Relaxed point defects in Hg2ZnTe3 (Cc)

Each is one defect in a periodic cell, named by the atoms that it adds and removes. Nearby atoms may have rearranged, and its site needn't be the most stable one. Unless it was free, the lattice is the bulk crystal's, which may come from another functional.

One Te vacancy (Hg16Te23Zn8, charge +2), relaxed in r2SCAN+rVV10:
47
Lattice="-6.4642 -6.7694 7.3476 6.4642 -6.7694 -7.3476 9.1155 -6.7694 7.3536" pbc="T T T"
Hg 9.125 -10.105 -3.621
Hg 4.849 -8.407 -3.477
Te 5.188 -12.571 -1.043
Te 12.9 -12.555 -1.039
Te 1.224 -5.788 -0.969
Te 1.27 -9.934 -0.862
Te 9.031 -10.017 -0.838
Te 5.303 -7.869 -0.813
Hg 3.979 -10.265 -0.074
Hg 7.805 -12.382 0.006
Zn 7.801 -7.894 0.031
Hg 3.853 -5.591 -0.035
Te 0.031 -7.775 2.649
Te 3.887 -14.578 2.659
Te 11.601 -14.488 2.65
Te 7.769 -7.745 2.664
Te 7.886 -12.387 2.827
Te 11.573 -10.384 2.752
Te 3.832 -10.284 2.761
Te 3.973 -5.625 2.788
Te 0.005 -3.559 2.767
Hg 10.412 -16.863 3.634
Hg 6.586 -14.723 3.61
Hg 6.538 -10.063 3.614
Hg 2.67 -7.914 3.714
Zn -1.252 -5.693 3.653
Zn 6.433 -5.711 3.667
Zn 10.323 -12.464 3.78
Zn 3.209 -12.47 3.932
Hg -1.635 -9.594 3.855
Te 2.578 -12.545 6.407
Te 6.413 -10.018 6.446
Te 6.594 -14.656 6.455
Te -5.052 -7.971 6.497
Te 2.746 -7.88 6.511
Te -1.302 -10.007 6.558
Hg 9.167 -19.142 6.7
Hg 5.277 -16.951 7.258
Hg 9.049 -10.233 7.287
Zn 9.022 -14.624 7.372
Hg 5.257 -12.384 7.403
Hg 1.428 -10.164 7.351
Zn 5.231 -7.886 7.354
Zn -2.568 -7.824 7.365
Te 5.353 -12.402 10.208
Te 1.272 -10.357 10.158
Hg 3.965 -14.725 10.972

One Te vacancy (Hg16Te23Zn8, charge -2), relaxed in r2SCAN+rVV10:
47
Lattice="-6.4642 -6.7694 7.3476 6.4642 -6.7694 -7.3476 9.1155 -6.7694 7.3536" pbc="T T T"
Hg 6.067 -7.024 -4.779
Te 5.316 -7.837 -1.219
Te 5.071 -12.57 -0.986
Te 12.832 -12.57 -0.971
Te 1.245 -5.863 -0.983
Te 8.989 -9.982 -0.839
Te 1.152 -10.104 -0.722
Hg 3.998 -10.065 -0.172
Hg 4.047 -5.61 -0.123
Hg 7.757 -12.394 -0.045
Zn 7.62 -7.855 0.014
Zn -0.061 -7.876 0.127
Hg 11.613 -10.248 0.213
Hg 0.021 -3.623 0.201
Te 3.859 -10.208 2.736
Te 7.793 -7.766 2.682
Te 11.771 -14.525 2.783
Te 3.623 -14.416 2.754
Te 7.825 -12.407 2.836
Te -0.189 -7.925 2.751
Te 3.99 -5.577 2.769
Te 11.921 -10.511 2.969
Te -0.284 -3.401 2.961
Hg 0.187 -10.912 3.495
Hg 2.501 -7.827 3.569
Hg 2.432 -3.366 3.612
Hg 10.41 -16.767 3.724
Hg 6.323 -14.637 3.721
Zn 10.331 -12.498 3.67
Hg 6.515 -10.059 3.716
Zn -1.288 -5.722 3.664
Zn 6.469 -5.692 3.712
Zn 2.499 -12.214 3.809
Te -1.431 -9.924 6.311
Te 2.503 -12.482 6.441
Te 6.437 -9.984 6.546
Te -5.111 -8.08 6.455
Te 2.671 -7.945 6.477
Te 6.534 -14.72 6.569
Hg 9.066 -19.35 7.234
Hg 5.218 -12.369 7.402
Hg 1.116 -10.155 7.409
Zn -2.655 -7.891 7.449
Zn 5.098 -7.882 7.51
Te 5.25 -12.405 10.253
Te 1.197 -10.239 10.251
Hg 4.122 -14.911 10.88

One Te vacancy (Hg16Te23Zn8, charge -3, atomic moments summing to 0.6 μB), relaxed in r2SCAN+rVV10:
47
Lattice="-6.4642 -6.7694 7.3476 6.4642 -6.7694 -7.3476 9.1155 -6.7694 7.3536" pbc="T T T"
Hg 6.519 -7.238 -4.154
Te 5.284 -7.914 -1.11
Te 12.866 -12.57 -1.006
Te 5.06 -12.546 -1.01
Te 1.239 -5.799 -1.05
Te 8.986 -9.977 -0.87
Te 1.098 -10.123 -0.825
Hg 4.02 -5.593 -0.179
Hg 7.742 -12.392 -0.078
Hg 3.846 -10.094 -0.099
Zn 0 -7.869 0.039
Hg 11.63 -10.28 0.14
Zn 7.625 -7.869 0.052
Hg 0.127 -3.455 0.067
Hg -0.255 -12.407 0.692
Te 3.734 -14.453 2.708
Te 11.866 -14.468 2.712
Te -0.156 -7.848 2.676
Te 7.755 -7.82 2.708
Te 3.995 -5.626 2.728
Te 7.862 -12.399 2.803
Te 3.735 -10.395 2.798
Te 11.9 -10.422 2.923
Te -0.211 -3.465 2.869
Hg 0.075 -10.819 3.245
Hg 2.539 -7.91 3.533
Zn 10.396 -12.469 3.611
Zn -1.315 -5.711 3.635
Hg 2.513 -3.367 3.578
Hg 10.499 -16.692 3.682
Hg 6.398 -14.669 3.683
Hg 6.415 -10.117 3.694
Zn 6.465 -5.699 3.686
Zn 2.198 -12.429 3.818
Te -1.434 -9.927 6.233
Te 2.658 -7.949 6.449
Te 6.561 -14.713 6.534
Te 2.49 -12.514 6.462
Te 6.439 -9.976 6.532
Te -5.195 -7.793 6.529
Hg 5.238 -12.37 7.385
Hg 1.092 -10.164 7.38
Zn -2.694 -7.906 7.367
Zn 5.1 -7.838 7.444
Te 5.231 -12.406 10.232
Te 1.25 -10.271 10.214
Hg 4.066 -14.889 11.02

One Hg vacancy (Hg15Te24Zn8, charge -2), relaxed in r2SCAN+rVV10:
47
Lattice="-6.4642 -6.7694 7.3476 6.4642 -6.7694 -7.3476 9.1155 -6.7694 7.3536" pbc="T T T"
Hg 5.316 -7.788 -3.752
Hg 9.062 -10.063 -3.724
Te 5.145 -12.533 -1.001
Te 1.248 -5.789 -1.008
Te 13.167 -12.598 -0.931
Te 9.051 -9.979 -0.865
Te 5.278 -7.954 -0.878
Te 1.038 -10.306 -0.748
Hg 11.771 -10.374 -0.057
Hg 3.729 -10.204 -0.096
Hg 3.934 -5.617 -0.057
Hg 0.194 -3.313 -0.105
Hg 7.822 -12.372 -0.039
Zn 0.067 -7.97 -0.04
Zn 7.757 -7.856 0.053
Te 0.159 -12.381 2.51
Te -0.049 -7.782 2.643
Te 3.873 -14.504 2.658
Te 11.674 -14.542 2.665
Te 7.799 -7.738 2.699
Te 7.902 -12.396 2.824
Te 3.854 -10.345 2.795
Te 11.639 -10.285 2.825
Te 4.002 -5.62 2.816
Te -0.082 -3.537 2.773
Hg -1.175 -10.237 3.625
Hg 2.621 -7.949 3.605
Hg 6.542 -14.737 3.66
Zn 2.475 -12.456 3.695
Zn 10.41 -12.455 3.69
Hg 6.536 -10.058 3.681
Zn -1.313 -5.694 3.691
Zn 6.448 -5.709 3.815
Hg 10.492 -16.811 3.86
Te 2.582 -12.552 6.352
Te 6.626 -14.723 6.512
Te -1.379 -9.953 6.465
Te 6.493 -9.969 6.516
Te 2.706 -7.934 6.477
Te -5.238 -7.575 6.632
Hg 5.306 -12.38 7.324
Zn -2.736 -7.824 7.314
Zn 5.208 -7.768 7.318
Hg 1.309 -10.233 7.372
Te 5.312 -12.389 10.178
Te 1.306 -10.36 10.197
Hg 4.014 -14.713 11.229

One Zn vacancy (Hg16Te24Zn7, charge -2), relaxed in r2SCAN+rVV10:
47
Lattice="-6.4642 -6.7694 7.3476 6.4642 -6.7694 -7.3476 9.1155 -6.7694 7.3536" pbc="T T T"
Hg 9.144 -9.96 -3.708
Hg 5.265 -7.942 -3.701
Te 12.948 -12.543 -1.007
Te 1.282 -5.76 -0.992
Te 9.009 -10.004 -0.854
Te 1.243 -10.009 -0.848
Te 5.26 -7.929 -0.839
Hg 7.681 -12.383 -0.126
Hg 4.011 -10.373 -0.119
Hg 4.063 -5.474 -0.132
Hg 11.699 -10.225 0.023
Zn 7.752 -7.851 0.019
Zn 0.005 -7.839 0.026
Te 3.834 -14.488 2.511
Te 11.675 -14.531 2.677
Te -0.034 -7.784 2.675
Te 7.745 -7.755 2.681
Te 0.122 -12.379 2.801
Te 7.896 -12.434 2.782
Te 3.819 -10.346 2.774
Te 11.641 -10.3 2.85
Te 3.978 -5.591 2.785
Te -0.037 -3.573 2.785
Hg 6.364 -14.688 3.637
Hg 6.51 -10.128 3.618
Hg 2.663 -7.927 3.63
Hg 10.417 -16.873 3.662
Zn 2.616 -12.537 3.725
Zn 10.364 -12.454 3.71
Zn 6.448 -5.657 3.68
Hg -1.227 -10.135 3.824
Zn -1.268 -5.681 3.779
Te 2.576 -12.531 6.378
Te -1.398 -6.02 6.37
Te 6.623 -14.694 6.495
Te 6.447 -9.998 6.473
Te 2.709 -7.93 6.493
Te -1.46 -9.72 6.567
Te -4.857 -7.93 6.572
Hg 9.201 -19.27 7.244
Hg 1.177 -10.238 7.249
Hg 9.173 -10.105 7.258
Hg 5.257 -12.391 7.361
Zn 5.184 -7.847 7.365
Te 1.259 -10.286 10.146
Te 5.338 -12.425 10.197
Hg 3.902 -14.702 11.165

One interstitial Te atom (Hg16Te25Zn8, charge -2), loosely relaxed in r2SCAN+rVV10:
49
Lattice="-6.4642 -6.7694 7.3476 6.4642 -6.7694 -7.3476 9.1155 -6.7694 7.3536" pbc="T T T"
Hg 5.293 -8.009 -3.847
Hg 9.123 -10.288 -3.269
Te 13.017 -12.575 -0.965
Te 1.257 -9.966 -0.875
Te 5.318 -7.922 -0.941
Te 1.478 -5.768 -0.781
Te 8.972 -10.174 -0.544
Hg 4.032 -10.339 -0.237
Zn 7.781 -7.878 -0.051
Hg 0.122 -12.386 0.005
Hg 11.758 -10.266 -0.016
Zn 0.013 -7.833 0.015
Hg 0.115 -3.386 -0.041
Hg 4.138 -5.613 0.172
Hg 7.554 -12.514 0.302
Te 5.47 -13.533 1.733
Te 2.717 -14.85 2.518
Te 7.597 -7.781 2.593
Te 0.131 -7.623 2.614
Te 11.696 -14.5 2.708
Te 3.873 -10.527 2.68
Te -0.09 -3.675 2.745
Te -0.098 -12.243 2.809
Te 11.757 -10.168 2.826
Te 4.056 -5.678 2.965
Te 8.473 -12.179 3.247
Zn -1.624 -5.687 3.187
Hg 6.535 -10.215 3.636
Hg -1.192 -9.807 3.63
Hg 10.515 -16.868 3.666
Zn 2.387 -12.553 3.655
Hg 2.832 -8.176 3.654
Hg 7.022 -14.567 3.789
Zn 6.53 -5.678 3.757
Zn 10.887 -12.33 4.013
Te -1.495 -5.771 5.727
Te 2.492 -12.525 6.27
Te -5.048 -7.883 6.325
Te 6.619 -14.669 6.537
Te -1.278 -10.004 6.452
Te 6.501 -9.909 6.478
Te 2.735 -7.832 6.488
Hg 5.18 -12.286 7.027
Zn -2.484 -7.786 7.176
Hg 1.399 -10.119 7.381
Zn 5.173 -7.833 7.412
Te 5.043 -12.442 9.845
Te 1.338 -10.336 10.199
Hg 3.734 -14.713 10.918

One interstitial Te atom (Hg16Te25Zn8, charge -1, atomic moments summing to 0.6 μB), loosely relaxed in r2SCAN+rVV10:
49
Lattice="-6.4642 -6.7694 7.3476 6.4642 -6.7694 -7.3476 9.1155 -6.7694 7.3536" pbc="T T T"
Hg 5.245 -7.985 -3.794
Hg 9.103 -10.336 -3.215
Te 13.031 -12.575 -1.004
Te 1.26 -9.986 -0.892
Te 5.321 -7.931 -0.926
Te 1.382 -5.758 -0.913
Te 8.932 -10.198 -0.497
Hg 3.974 -10.277 -0.088
Hg 11.722 -10.3 -0.059
Zn 7.8 -7.863 -0.059
Hg 0.19 -3.331 -0.06
Hg 0.135 -12.405 0.041
Zn 0.018 -7.847 -0.001
Hg 4.013 -5.626 0.032
Hg 7.428 -12.604 0.359
Te 5.235 -13.819 1.901
Te 7.577 -7.805 2.593
Te 0.197 -7.631 2.603
Te 2.658 -14.755 2.664
Te 11.684 -14.524 2.666
Te 3.825 -10.503 2.744
Te -0.042 -3.582 2.714
Te -0.166 -12.227 2.806
Te 11.693 -10.158 2.798
Te 4.064 -5.601 2.86
Te 8.305 -12.269 3.163
Zn -1.456 -5.674 3.247
Hg 6.489 -10.216 3.646
Hg -1.264 -9.733 3.578
Hg 2.905 -8.062 3.682
Zn 6.525 -5.669 3.708
Hg 7.113 -14.754 3.841
Zn 2.258 -12.434 3.75
Zn 10.784 -12.349 3.855
Te -1.356 -5.618 5.824
Te 2.515 -12.485 6.341
Te -1.244 -10.05 6.373
Te -4.941 -7.836 6.364
Te 6.549 -9.901 6.469
Te 2.745 -7.806 6.491
Te 6.615 -14.688 6.56
Hg 5.225 -12.265 7.045
Zn -2.334 -7.752 6.954
Hg 1.4 -10.078 7.369
Zn 5.203 -7.833 7.376
Te 5.197 -12.511 9.89
Te 1.473 -10.421 10.168
Hg 3.696 -14.686 10.951
Hg 4.209 -10.178 11.019

One interstitial Hg atom (Hg17Te24Zn8, charge +2), relaxed in r2SCAN+rVV10:
49
Lattice="-6.4642 -6.7694 7.3476 6.4642 -6.7694 -7.3476 9.1155 -6.7694 7.3536" pbc="T T T"
Hg 7.63 -7.989 -5.419
Hg 9.174 -10.185 -3.615
Hg 5.097 -7.954 -3.637
Te 12.96 -12.569 -1.002
Te 5.18 -12.54 -0.972
Te 1.303 -5.83 -1.016
Te 1.276 -9.929 -0.884
Te 5.331 -7.933 -0.861
Te 9.031 -9.974 -0.839
Hg 7.856 -12.383 -0.058
Hg 3.959 -5.637 -0.068
Hg 11.71 -10.268 -0.043
Hg 3.936 -10.217 -0.017
Zn 7.791 -7.827 0.026
Te 11.645 -14.522 2.648
Te 3.977 -14.507 2.723
Te 7.688 -7.767 2.659
Te 0.041 -7.739 2.661
Te 7.887 -12.383 2.792
Te 11.597 -10.356 2.803
Te 3.856 -10.303 2.794
Te 4.032 -5.644 2.77
Te -0.086 -3.69 2.816
Te 0.039 -12.238 2.858
Hg 10.401 -16.828 3.654
Zn 10.338 -12.488 3.714
Zn 2.583 -12.39 3.712
Hg 6.519 -10.111 3.677
Hg 2.709 -7.927 3.687
Zn 6.477 -5.677 3.722
Hg 6.839 -14.738 3.787
Hg -1.427 -9.822 3.756
Zn -1.411 -5.867 3.778
Te 2.607 -12.557 6.34
Te -5.054 -7.905 6.395
Te -1.324 -9.993 6.534
Te 6.445 -9.971 6.489
Te 2.73 -7.916 6.498
Te 6.596 -14.692 6.563
Hg 9.101 -10.334 7.223
Hg 9.139 -19.033 7.251
Hg 5.256 -12.354 7.311
Hg 1.385 -10.232 7.283
Zn 9.073 -14.614 7.372
Zn -2.552 -7.832 7.376
Zn 5.192 -7.839 7.366
Te 1.282 -10.361 10.118
Te 5.302 -12.375 10.173
Hg 3.908 -14.705 10.667

One interstitial Hg atom (Hg17Te24Zn8, charge +1, atomic moments summing to 0.7 μB), relaxed in r2SCAN+rVV10:
49
Lattice="-6.4642 -6.7694 7.3476 6.4642 -6.7694 -7.3476 9.1155 -6.7694 7.3536" pbc="T T T"
Hg 7.69 -7.979 -5.44
Hg 5.121 -7.955 -3.676
Hg 9.117 -10.15 -3.647
Te 5.154 -12.569 -0.95
Te 12.967 -12.573 -1.007
Te 1.291 -5.802 -1.002
Te 1.266 -9.955 -0.875
Te 9.025 -9.973 -0.852
Te 5.302 -7.928 -0.874
Hg 7.839 -12.378 -0.054
Hg 11.72 -10.26 -0.063
Hg 3.958 -5.621 -0.062
Hg 3.936 -10.221 -0.014
Zn -0.015 -7.846 0.04
Zn 7.767 -7.825 0.001
Te 7.662 -7.771 2.631
Te 11.639 -14.518 2.654
Te 0.06 -7.74 2.672
Te 4.064 -14.511 2.776
Te 7.942 -12.367 2.795
Te 3.846 -10.336 2.804
Te 11.593 -10.331 2.771
Te 4.023 -5.622 2.784
Te -0.01 -12.213 2.886
Te -0.157 -3.714 2.861
Hg 10.44 -16.847 3.661
Hg 6.796 -14.716 3.74
Zn 10.38 -12.459 3.725
Zn 2.549 -12.442 3.697
Hg 6.519 -10.124 3.663
Hg -1.413 -9.857 3.737
Hg 2.727 -7.933 3.675
Zn 6.479 -5.675 3.713
Zn -1.41 -5.861 3.782
Te 2.603 -12.554 6.335
Te -5.051 -7.908 6.293
Te 6.63 -14.693 6.549
Te -1.341 -9.967 6.541
Te 6.457 -9.968 6.48
Te 2.723 -7.918 6.496
Hg 9.163 -19.092 7.291
Hg 5.273 -12.362 7.293
Hg 9.127 -10.273 7.282
Hg 1.365 -10.237 7.3
Zn -2.598 -7.841 7.435
Zn 5.19 -7.841 7.367
Te 5.307 -12.393 10.143
Te 1.316 -10.363 10.134
Hg 3.873 -14.696 10.719

One interstitial Zn atom (Hg16Te24Zn9, charge +2), relaxed in r2SCAN+rVV10:
49
Lattice="-6.4642 -6.7694 7.3476 6.4642 -6.7694 -7.3476 9.1155 -6.7694 7.3536" pbc="T T T"
Hg 5.18 -7.944 -3.693
Hg 8.972 -10.08 -3.609
Te 5.138 -12.527 -1.006
Te 12.955 -12.547 -0.986
Te 1.218 -5.769 -1.006
Te 5.295 -7.966 -0.864
Te 1.154 -9.986 -0.849
Te 9.066 -9.96 -0.821
Hg 7.773 -12.304 -0.056
Hg 3.832 -10.227 -0.072
Hg 3.872 -5.713 -0.127
Hg 0.031 -12.42 -0.036
Zn 7.748 -7.858 0.047
Hg 11.737 -10.263 0.054
Te 11.661 -14.461 2.643
Te 3.911 -14.556 2.665
Te -0.037 -7.699 2.678
Te 7.755 -7.748 2.673
Te 0.136 -12.443 2.816
Te 7.912 -12.344 2.783
Te 3.892 -10.351 2.767
Te 3.974 -5.626 2.822
Te -0.093 -3.55 2.781
Te 11.608 -10.291 2.871
Hg -1.243 -10.107 3.351
Hg 6.662 -14.615 3.743
Zn 10.357 -12.452 3.719
Zn 2.58 -12.394 3.742
Hg 6.558 -10.063 3.687
Hg 2.53 -8.137 3.709
Zn -1.361 -5.654 3.72
Zn 6.482 -5.718 3.739
Hg 10.722 -16.803 3.758
Te 2.61 -12.601 6.349
Te 6.587 -14.704 6.537
Te -1.323 -10.007 6.498
Te 6.44 -9.967 6.488
Te -5.072 -7.924 6.482
Te 2.717 -7.831 6.487
Hg 1.508 -10.216 7.22
Hg 5.279 -12.354 7.288
Hg 9.121 -10.203 7.312
Zn -2.611 -7.811 7.333
Zn 9.06 -14.587 7.378
Zn 5.196 -7.836 7.353
Zn -1.225 -10.149 9.203
Te 5.305 -12.398 10.134
Te 1.296 -10.323 10.148
Hg 3.929 -14.659 11.017

Te in place of one Zn atom (Hg16Te25Zn7, charge +2), relaxed in r2SCAN+rVV10:
48
Lattice="-6.4642 -6.7694 7.3476 6.4642 -6.7694 -7.3476 9.1155 -6.7694 7.3536" pbc="T T T"
Hg 5.163 -7.919 -3.719
Te 5.351 -12.355 -1.117
Te 12.935 -12.559 -0.992
Te 1.268 -5.798 -1.003
Te 1.098 -1.189 -1.041
Te 1.229 -9.986 -0.891
Te 5.274 -7.907 -0.887
Te 9.016 -9.965 -0.823
Hg 3.871 -10.172 0.011
Hg 11.716 -10.238 -0.037
Zn -0.006 -7.857 0.041
Zn 7.727 -7.831 0.015
Hg 3.88 -5.656 0.027
Hg 8.038 -12.391 0.101
Te 7.729 -7.749 2.643
Te 11.644 -14.511 2.664
Te 0.015 -7.736 2.664
Te 0.12 -12.417 2.81
Te 11.604 -10.356 2.793
Te 3.853 -10.344 2.812
Te 4.026 -5.626 2.827
Te -0.062 -3.518 2.793
Te 7.887 -12.375 2.882
Te 3.896 -14.567 3.058
Hg -1.283 -10.069 3.407
Hg 10.424 -16.823 3.638
Hg 2.673 -7.947 3.598
Zn -1.325 -5.677 3.568
Zn 10.363 -12.479 3.724
Hg 6.525 -10.05 3.656
Zn 6.487 -5.709 3.732
Hg 2.57 -3.443 3.728
Hg 6.683 -14.712 3.766
Zn 2.551 -12.402 3.767
Te -1.23 -10.111 6.345
Te 2.564 -12.532 6.388
Te 2.735 -7.917 6.443
Te 6.4 -9.979 6.471
Te 6.625 -14.692 6.569
Hg 9.106 -19.075 7.349
Hg 5.253 -12.38 7.303
Hg 9.025 -10.361 7.346
Hg 1.49 -10.184 7.444
Te -2.655 -7.816 7.368
Zn 5.18 -7.839 7.384
Te 5.314 -12.356 10.146
Te 1.267 -10.337 10.205
Hg 3.968 -14.692 10.738

Hg in place of one Te atom (Hg17Te23Zn8, charge -2), loosely relaxed in r2SCAN+rVV10:
48
Lattice="-6.4642 -6.7694 7.3476 6.4642 -6.7694 -7.3476 9.1155 -6.7694 7.3536" pbc="T T T"
Hg 5.657 -7.896 -4.582
Te 5.364 -7.879 -1.204
Te 1.305 -5.821 -1.135
Te 5.124 -12.529 -0.915
Te 8.967 -9.975 -0.905
Te 1.091 -10.261 -0.699
Hg 3.852 -10.022 -0.251
Hg 4.046 -5.61 -0.213
Hg 0.258 -3.401 -0.199
Hg 7.834 -12.407 -0.06
Zn 0.097 -7.905 -0.074
Hg 11.621 -10.236 0.031
Zn 7.696 -7.833 0.007
Hg -0.935 -12.355 1.105
Te 11.666 -14.576 2.648
Te 0.026 -7.573 2.586
Te 3.893 -14.569 2.68
Te 3.86 -10.356 2.721
Te 7.759 -7.782 2.666
Te 3.997 -5.651 2.661
Te -0.004 -3.803 2.68
Te 7.853 -12.408 2.798
Te 11.542 -10.246 2.861
Hg -1.077 -10.12 2.89
Zn 10.371 -12.493 3.574
Hg 2.661 -7.971 3.586
Zn 6.437 -5.698 3.597
Hg 2.613 -3.366 3.608
Hg 6.557 -14.759 3.673
Hg 0.516 -12.307 3.661
Hg 6.496 -10.079 3.687
Zn -1.371 -5.724 3.832
Hg 10.423 -16.764 3.867
Zn 3.013 -12.485 4.029
Te -1.424 -9.931 6.185
Te 6.301 -5.797 6.242
Te 2.64 -7.994 6.43
Te 6.653 -14.727 6.521
Te 6.528 -9.963 6.516
Te 2.772 -12.534 6.628
Te -5.229 -7.605 6.692
Hg 1.13 -10.263 7.27
Zn -2.691 -7.9 7.311
Zn 5.09 -7.878 7.355
Hg 5.501 -12.366 7.516
Te 1.297 -10.347 10.127
Te 5.297 -12.383 10.313
Hg 3.913 -14.692 11.257

Hg in place of one Te atom (Hg17Te23Zn8, charge -4), relaxed in r2SCAN+rVV10:
48
Lattice="-6.4642 -6.7694 7.3476 6.4642 -6.7694 -7.3476 9.1155 -6.7694 7.3536" pbc="T T T"
Hg 5.417 -7.873 -3.592
Te 1.403 -5.92 -1.084
Te 12.877 -12.548 -0.987
Te 8.902 -9.997 -0.983
Te 1.307 -10.007 -0.84
Te 5.231 -7.661 -0.762
Hg 4.202 -10.204 -0.386
Hg 0.174 -3.567 -0.156
Hg 8.143 -12.565 -0.138
Zn 7.785 -7.768 -0.077
Hg 11.53 -10.216 0.015
Zn 0.01 -7.842 0.02
Hg 3.442 -3.691 -0.049
Hg -0.058 -12.295 0.073
Te -0.018 -7.934 2.634
Te 7.799 -7.776 2.63
Te 11.748 -14.594 2.679
Te 7.859 -12.464 2.741
Te 3.828 -10.326 2.65
Te 4.071 -5.766 2.673
Te 3.822 -14.478 2.796
Te 11.701 -10.435 2.787
Te -0.051 -3.578 2.755
Te 0.106 -12.245 2.866
Hg 6.593 -14.883 3.545
Hg 2.719 -3.489 3.486
Zn 10.324 -12.523 3.641
Hg 6.461 -10.103 3.562
Zn -1.217 -5.829 3.625
Hg 10.352 -16.883 3.688
Hg 2.643 -7.918 3.722
Zn 6.486 -5.667 3.725
Zn 2.58 -12.371 3.799
Hg -1.411 -10.079 4.617
Te -1.225 -5.93 6.325
Te 6.647 -14.806 6.435
Te 2.629 -12.36 6.433
Te 6.555 -10.036 6.43
Te -5.18 -7.795 6.408
Te 2.763 -8.287 6.555
Hg -0.343 -11.653 7.113
Hg -0.251 -8.849 7.102
Hg 5.314 -12.467 7.214
Zn 5.241 -7.929 7.361
Zn -2.763 -7.801 7.505
Te 1.337 -10.442 9.976
Te 5.393 -12.41 10.125
Hg 4.048 -14.79 10.854

Hg in place of one Te atom (Hg17Te23Zn8, charge -1, atomic moments summing to 0.6 μB), relaxed in r2SCAN+rVV10:
48
Lattice="-6.4642 -6.7694 7.3476 6.4642 -6.7694 -7.3476 9.1155 -6.7694 7.3536" pbc="T T T"
Hg 5.592 -7.854 -4.54
Te 5.327 -7.866 -1.198
Te 1.32 -5.835 -1.103
Te 12.846 -12.555 -1.02
Te 5.099 -12.526 -0.96
Te 8.961 -9.982 -0.902
Te 1.053 -10.25 -0.691
Hg 3.827 -10.048 -0.267
Hg 0.213 -3.446 -0.16
Hg 7.794 -12.403 -0.073
Hg 4.056 -5.6 -0.135
Hg 11.611 -10.231 -0.007
Zn 7.666 -7.855 -0.006
Hg -0.541 -12.48 0.923
Te 0.03 -7.594 2.574
Te 3.868 -14.556 2.689
Te 11.681 -14.595 2.676
Te 3.856 -10.324 2.7
Te 7.77 -7.795 2.655
Te 4.048 -5.656 2.732
Te -0.013 -3.752 2.704
Te 7.882 -12.397 2.789
Te 11.613 -10.316 2.821
Hg -1.09 -10.115 3.012
Zn 10.396 -12.515 3.614
Hg 2.651 -7.951 3.612
Hg 2.62 -3.384 3.612
Hg 6.561 -14.715 3.677
Hg 6.509 -10.091 3.687
Zn 6.506 -5.71 3.671
Hg 10.415 -16.819 3.836
Hg 0.431 -12.274 3.75
Zn -1.375 -5.727 3.771
Zn 3.033 -12.448 3.962
Te -1.452 -9.91 6.254
Te 6.607 -14.705 6.514
Te 2.651 -12.51 6.547
Te 6.504 -9.958 6.509
Te 2.659 -7.967 6.451
Te -5.212 -7.69 6.606
Zn 9.158 -14.658 7.275
Hg 1.111 -10.185 7.314
Zn -2.699 -7.868 7.342
Hg 5.395 -12.347 7.43
Zn 5.109 -7.86 7.379
Te 1.284 -10.326 10.152
Te 5.281 -12.396 10.25
Hg 3.958 -14.731 11.153

Hg in place of one Te atom (Hg17Te23Zn8, charge -3, atomic moments summing to 0.6 μB), relaxed in r2SCAN+rVV10:
48
Lattice="-6.4642 -6.7694 7.3476 6.4642 -6.7694 -7.3476 9.1155 -6.7694 7.3536" pbc="T T T"
Hg 5.298 -7.957 -3.55
Te 12.865 -12.548 -1.002
Te 1.444 -5.891 -1.025
Te 1.261 -10.001 -0.897
Te 8.983 -10.01 -0.86
Te 5.223 -7.698 -0.735
Hg 4.142 -10.216 -0.292
Hg 8.095 -12.553 -0.057
Hg 0.145 -3.586 -0.081
Zn 0.018 -7.837 0.001
Zn 7.777 -7.799 -0.036
Hg 11.651 -10.205 0.086
Hg 3.524 -3.749 0.12
Te 0.062 -7.805 2.638
Te 11.706 -14.585 2.69
Te 3.803 -10.329 2.71
Te 7.766 -7.776 2.666
Te 4.061 -5.738 2.668
Te 3.875 -14.506 2.818
Te 0.174 -12.436 2.788
Te 7.886 -12.432 2.818
Te -0.013 -3.584 2.82
Te 11.716 -10.373 2.9
Hg 6.642 -14.876 3.59
Hg 6.444 -10.101 3.622
Hg 2.757 -3.478 3.638
Zn 10.356 -12.509 3.708
Zn -1.255 -5.779 3.686
Zn 6.476 -5.622 3.694
Zn 2.626 -12.415 3.842
Hg 2.75 -7.903 3.826
Hg -1.144 -10.125 4.032
Te -1.238 -5.912 6.375
Te 6.649 -14.748 6.47
Te 2.59 -12.376 6.467
Te 6.541 -10.022 6.481
Te -5.154 -7.852 6.454
Hg -0.421 -11.678 6.577
Hg -0.371 -8.877 6.573
Te 2.705 -8.277 6.622
Hg 9.063 -19.08 7.319
Hg 5.278 -12.432 7.275
Zn 5.21 -7.915 7.373
Zn -2.737 -7.847 7.532
Te 1.224 -10.41 9.818
Te 5.365 -12.379 10.169
Hg 3.995 -14.723 10.917
Hg 3.761 -10.1 10.959

Zn in place of one Te atom (Hg16Te23Zn9, charge +2), relaxed in r2SCAN+rVV10:
48
Lattice="-6.4642 -6.7694 7.3476 6.4642 -6.7694 -7.3476 9.1155 -6.7694 7.3536" pbc="T T T"
Hg 5.159 -7.929 -3.777
Hg 9.057 -10.039 -3.675
Te 12.921 -12.57 -1.013
Te 5.203 -12.5 -0.999
Te 1.265 -5.757 -0.976
Te 1.186 -9.982 -0.883
Te 5.349 -8.006 -0.921
Te 9.089 -10.003 -0.85
Hg 7.874 -12.356 0.031
Hg 3.833 -10.223 0.022
Zn 7.791 -7.896 0.044
Zn -0.029 -7.849 0.062
Hg 3.849 -5.892 0.068
Hg -0.023 -3.476 0.07
Te 3.921 -14.526 2.718
Te 11.624 -14.509 2.661
Te 0.155 -12.456 2.749
Te -0.05 -7.759 2.732
Te 7.772 -7.771 2.667
Te 7.925 -12.332 2.844
Te 3.823 -10.292 2.831
Te 4.034 -5.546 2.812
Te 11.668 -10.314 2.864
Te -0.064 -3.567 2.855
Hg -1.216 -10.159 3.509
Hg 10.373 -16.812 3.638
Hg 2.649 -7.868 3.588
Hg 6.619 -14.63 3.678
Zn 2.604 -12.458 3.71
Zn 10.388 -12.449 3.726
Hg 6.497 -10.06 3.658
Zn -1.372 -5.69 3.715
Zn 6.514 -5.708 3.692
Zn -0.839 -10.938 6.1
Te 2.63 -12.615 6.34
Te -5.076 -7.999 6.439
Te 2.654 -7.917 6.44
Te 6.621 -14.661 6.51
Te 6.451 -9.95 6.481
Hg 9.145 -19.192 7.195
Hg 5.32 -12.334 7.348
Hg 5.312 -16.993 7.357
Hg 1.522 -10.278 7.368
Zn 5.14 -7.85 7.372
Zn -2.858 -7.345 7.543
Te 1.214 -10.292 10.135
Te 5.295 -12.344 10.173
Hg 3.981 -14.669 10.917
